Relaxed structures: Fm-3m Cu(111) on P21/c PrCuS2(001)

17 cells of Cu(111) on 2 of PrCuS2(001), with [2-31] along [100]; the film is strained by +3.3% and −2.7% in the plane and +0.0% along its normal. The learned potential PET-MAD placed the film on the substrate, for up to three pairs of terminations. DFT then relaxed up to 6 Å on each side of the interface, with the rest of the substrate held and the rest of the film rigid, and the same atoms of each slab alone.

The interface (Cu130Pr28S56), relaxed in r2SCAN+rVV10:
214
Lattice="6.5313 0 0 0 14.4406 0 0 0 50.4" pbc="T T F"
S 2.629 5.125 7.449
S 2.629 12.346 7.449
Pr 1.934 0.252 8.786
Pr 1.934 7.472 8.786
Cu 0.99 4.703 8.99
Cu 0.99 11.923 8.99
S 5.862 6.454 9.052
S 5.862 13.675 9.052
S 0.265 2.618 9.227
S 0.265 9.838 9.227
Pr 4.338 4.123 9.426
Pr 4.338 11.343 9.426
Cu 5.653 1.13 10.541
Cu 5.653 8.35 10.541
S 3.43 1.678 10.699
S 3.43 8.898 10.699
S 2.264 5.592 10.882
S 2.264 12.812 10.882
Cu 0.004 6.055 11.265
Cu 0.004 13.275 11.265
Pr 1.393 3.195 12.184
Pr 1.393 10.415 12.184
S 5.315 4.441 12.414
S 5.315 11.661 12.414
S 6.411 0.831 12.764
S 6.411 8.052 12.764
Pr 3.811 6.864 12.92
Pr 3.811 14.084 12.92
Cu 5.182 2.469 13.88
Cu 5.182 9.689 13.88
S 2.95 1.984 14.265
S 1.792 5.236 14.279
S 2.95 9.204 14.265
S 1.792 12.457 14.279
Cu 6.09 4.751 14.664
Cu 6.09 11.972 14.664
Pr 0.936 0.377 15.616
Pr 0.936 7.597 15.616
S 4.85 6.391 15.801
S 4.85 13.611 15.801
S 5.949 2.781 16.14
S 5.949 10.001 16.14
Pr 3.331 3.987 16.325
Pr 3.331 11.207 16.325
Cu 4.708 1.141 17.277
Cu 4.708 8.362 17.277
S 2.475 1.626 17.662
S 1.318 5.594 17.676
S 2.475 8.846 17.662
S 1.318 12.815 17.676
Cu 5.616 6.079 18.061
Cu 5.616 13.299 18.061
Pr 0.462 3.233 19.013
Pr 0.462 10.454 19.013
S 4.376 4.439 19.198
S 4.376 11.66 19.198
S 5.474 0.829 19.537
S 5.474 8.05 19.537
Pr 2.857 6.843 19.722
Pr 2.857 14.064 19.722
Cu 4.234 2.469 20.674
Cu 4.234 9.689 20.674
S 2.001 1.984 21.059
S 0.843 5.236 21.073
S 2.001 9.204 21.059
S 0.843 12.457 21.073
Cu 5.142 4.751 21.459
Cu 5.142 11.972 21.459
Pr 6.519 0.377 22.41
Pr 6.519 7.597 22.41
S 3.901 6.391 22.595
S 3.901 13.611 22.595
S 5 2.781 22.934
S 5 10.001 22.934
Pr 2.382 3.987 23.119
Pr 2.382 11.207 23.119
Cu 3.76 1.141 24.071
Cu 3.76 8.362 24.071
S 1.527 1.626 24.456
S 0.369 5.594 24.47
S 1.527 8.846 24.456
S 0.369 12.815 24.47
Cu 4.668 6.079 24.856
Cu 4.668 13.299 24.856
Pr 6.062 3.272 25.832
Pr 6.059 10.47 25.821
S 3.44 11.655 25.948
S 3.438 4.445 25.98
S 4.542 0.857 26.288
S 4.543 8.052 26.328
Pr 1.919 6.843 26.54
Pr 1.928 14.067 26.498
Cu 3.334 2.488 27.507
Cu 3.327 9.673 27.511
S 1.077 2.01 27.845
S 1.066 9.23 27.858
S 6.441 5.252 28.02
S 6.46 12.478 27.972
Cu 4.247 11.964 28.202
Cu 4.223 4.762 28.298
Pr 5.475 0.453 29.047
Pr 5.502 7.664 29.158
S 2.976 13.584 29.185
S 2.938 6.374 29.307
S 4.076 2.813 29.715
S 4.114 10.078 29.684
Pr 1.558 11.221 29.924
Pr 1.514 3.916 29.965
Cu 3.011 0.745 30.824
Cu 2.98 8.226 30.757
S 0.711 1.293 31.083
S 0.727 8.797 31.102
Cu 5.571 0.817 32.675
Cu 4.093 11.056 32.724
Cu 3.729 13.601 32.713
Cu 5.22 3.468 32.775
Cu 0.625 5.1 32.808
Cu 4.846 5.941 32.757
Cu 2.575 6.778 32.788
Cu 0.21 7.537 32.836
Cu 4.472 8.463 32.775
Cu 2.218 9.387 32.84
Cu 6.418 10.231 32.76
Cu 6.025 12.701 32.764
Cu 1.429 14.403 32.79
Cu 3.361 1.794 32.914
Cu 1.019 2.657 32.851
Cu 2.923 4.299 32.869
Cu 1.811 11.932 32.872
Cu 4.198 0.507 34.805
Cu 6.087 2.199 34.815
Cu 5.715 4.769 34.831
Cu 3.037 8.169 34.841
Cu 0.725 9.015 34.846
Cu 4.961 9.861 34.793
Cu 2.662 10.713 34.848
Cu 0.337 11.553 34.835
Cu 4.565 12.408 34.789
Cu 2.273 13.299 34.847
Cu 6.496 14.117 34.809
Cu 1.871 1.379 34.874
Cu 3.814 3.097 34.88
Cu 1.492 3.911 34.876
Cu 3.424 5.646 34.868
Cu 1.124 6.472 34.856
Cu 5.345 7.316 34.851
Cu 2.753 0.18 36.887
Cu 0.432 1.017 36.889
Cu 4.663 1.86 36.878
Cu 2.365 2.725 36.902
Cu 0.047 3.561 36.876
Cu 4.284 4.43 36.896
Cu 1.975 5.27 36.89
Cu 6.204 6.11 36.883
Cu 3.901 6.982 36.889
Cu 1.592 7.826 36.891
Cu 5.816 8.673 36.881
Cu 3.52 9.521 36.877
Cu 1.209 10.374 36.882
Cu 5.427 11.215 36.867
Cu 3.13 12.072 36.87
Cu 0.821 12.91 36.873
Cu 5.05 13.752 36.855
Cu 5.532 0.671 38.927
Cu 3.227 1.52 38.927
Cu 0.922 2.369 38.927
Cu 5.148 3.219 38.927
Cu 2.843 4.068 38.927
Cu 0.537 4.918 38.927
Cu 4.764 5.767 38.927
Cu 2.458 6.617 38.927
Cu 0.153 7.466 38.927
Cu 4.379 8.316 38.927
Cu 2.074 9.165 38.927
Cu 6.3 10.014 38.927
Cu 3.995 10.864 38.927
Cu 1.69 11.713 38.927
Cu 5.916 12.563 38.927
Cu 3.611 13.412 38.927
Cu 1.306 14.262 38.927
Cu 4.099 0.338 40.955
Cu 1.794 1.188 40.955
Cu 6.02 2.037 40.955
Cu 3.715 2.886 40.955
Cu 1.41 3.736 40.955
Cu 5.636 4.585 40.955
Cu 3.331 5.435 40.955
Cu 1.026 6.284 40.955
Cu 5.252 7.134 40.955
Cu 2.947 7.983 40.955
Cu 0.641 8.833 40.955
Cu 4.868 9.682 40.955
Cu 2.562 10.531 40.955
Cu 0.257 11.381 40.955
Cu 4.483 12.23 40.955
Cu 2.178 13.08 40.955
Cu 6.404 13.929 40.955
Cu 2.667 0.008 42.975
Cu 0.362 0.858 42.975
Cu 4.588 1.707 42.975
Cu 2.283 2.557 42.975
Cu 6.509 3.406 42.975
Cu 4.204 4.255 42.975
Cu 1.899 5.105 42.975
Cu 6.125 5.954 42.975
Cu 3.82 6.804 42.975
Cu 1.514 7.653 42.975
Cu 5.741 8.503 42.975
Cu 3.435 9.352 42.975
Cu 1.13 10.202 42.975
Cu 5.356 11.051 42.975
Cu 3.051 11.901 42.975
Cu 0.746 12.75 42.975
Cu 4.972 13.599 42.975

The strained slab of Fm-3m Cu(111) alone (Cu102), relaxed in r2SCAN+rVV10:
102
Lattice="6.5313 0 0 0 14.4406 0 0 0 24" pbc="T T F"
Cu 1.4 0.048 6.91
Cu 5.626 0.895 6.91
Cu 3.321 1.745 6.911
Cu 1.016 2.593 6.911
Cu 5.242 3.443 6.911
Cu 2.937 4.293 6.911
Cu 0.631 5.142 6.911
Cu 4.857 5.991 6.911
Cu 2.552 6.842 6.911
Cu 0.247 7.691 6.91
Cu 4.474 8.541 6.91
Cu 2.168 9.39 6.911
Cu 6.395 10.24 6.911
Cu 4.089 11.089 6.91
Cu 1.784 11.939 6.911
Cu 6.01 12.788 6.911
Cu 3.705 13.637 6.91
Cu 4.188 0.555 8.936
Cu 1.882 1.405 8.937
Cu 6.108 2.254 8.936
Cu 3.803 3.104 8.937
Cu 1.498 3.953 8.937
Cu 5.724 4.803 8.937
Cu 3.418 5.652 8.936
Cu 1.113 6.502 8.937
Cu 5.339 7.351 8.936
Cu 3.035 8.201 8.937
Cu 0.729 9.05 8.936
Cu 4.956 9.9 8.936
Cu 2.651 10.749 8.937
Cu 0.346 11.598 8.937
Cu 4.571 12.448 8.936
Cu 2.266 13.297 8.936
Cu 6.493 14.146 8.936
Cu 2.747 0.21 10.973
Cu 0.441 1.059 10.974
Cu 4.667 1.909 10.973
Cu 2.362 2.758 10.974
Cu 0.057 3.608 10.973
Cu 4.283 4.457 10.973
Cu 1.978 5.306 10.973
Cu 6.204 6.156 10.973
Cu 3.899 7.005 10.973
Cu 1.594 7.855 10.974
Cu 5.82 8.704 10.973
Cu 3.515 9.554 10.973
Cu 1.21 10.403 10.973
Cu 5.436 11.253 10.973
Cu 3.131 12.102 10.973
Cu 0.826 12.952 10.973
Cu 5.052 13.801 10.973
Cu 5.534 0.715 13.014
Cu 3.229 1.564 13.014
Cu 0.923 2.413 13.014
Cu 5.149 3.263 13.014
Cu 2.844 4.112 13.014
Cu 0.539 4.962 13.014
Cu 4.765 5.811 13.014
Cu 2.46 6.661 13.014
Cu 0.155 7.51 13.014
Cu 4.381 8.36 13.014
Cu 2.076 9.209 13.014
Cu 6.302 10.058 13.014
Cu 3.997 10.908 13.014
Cu 1.692 11.757 13.014
Cu 5.918 12.607 13.014
Cu 3.613 13.456 13.014
Cu 1.308 14.306 13.014
Cu 4.101 0.382 15.042
Cu 1.796 1.232 15.042
Cu 6.022 2.081 15.042
Cu 3.717 2.93 15.042
Cu 1.412 3.78 15.042
Cu 5.638 4.629 15.042
Cu 3.333 5.479 15.042
Cu 1.028 6.328 15.042
Cu 5.254 7.178 15.042
Cu 2.949 8.027 15.042
Cu 0.643 8.877 15.042
Cu 4.869 9.726 15.042
Cu 2.564 10.575 15.042
Cu 0.259 11.425 15.042
Cu 4.485 12.274 15.042
Cu 2.18 13.124 15.042
Cu 6.406 13.973 15.042
Cu 2.669 0.052 17.063
Cu 0.364 0.902 17.063
Cu 4.59 1.751 17.063
Cu 2.285 2.601 17.063
Cu 6.511 3.45 17.063
Cu 4.206 4.3 17.063
Cu 1.901 5.149 17.063
Cu 6.127 5.998 17.063
Cu 3.821 6.848 17.063
Cu 1.516 7.697 17.063
Cu 5.742 8.547 17.063
Cu 3.437 9.396 17.063
Cu 1.132 10.246 17.063
Cu 5.358 11.095 17.063
Cu 3.053 11.945 17.063
Cu 0.748 12.794 17.063
Cu 4.974 13.643 17.063
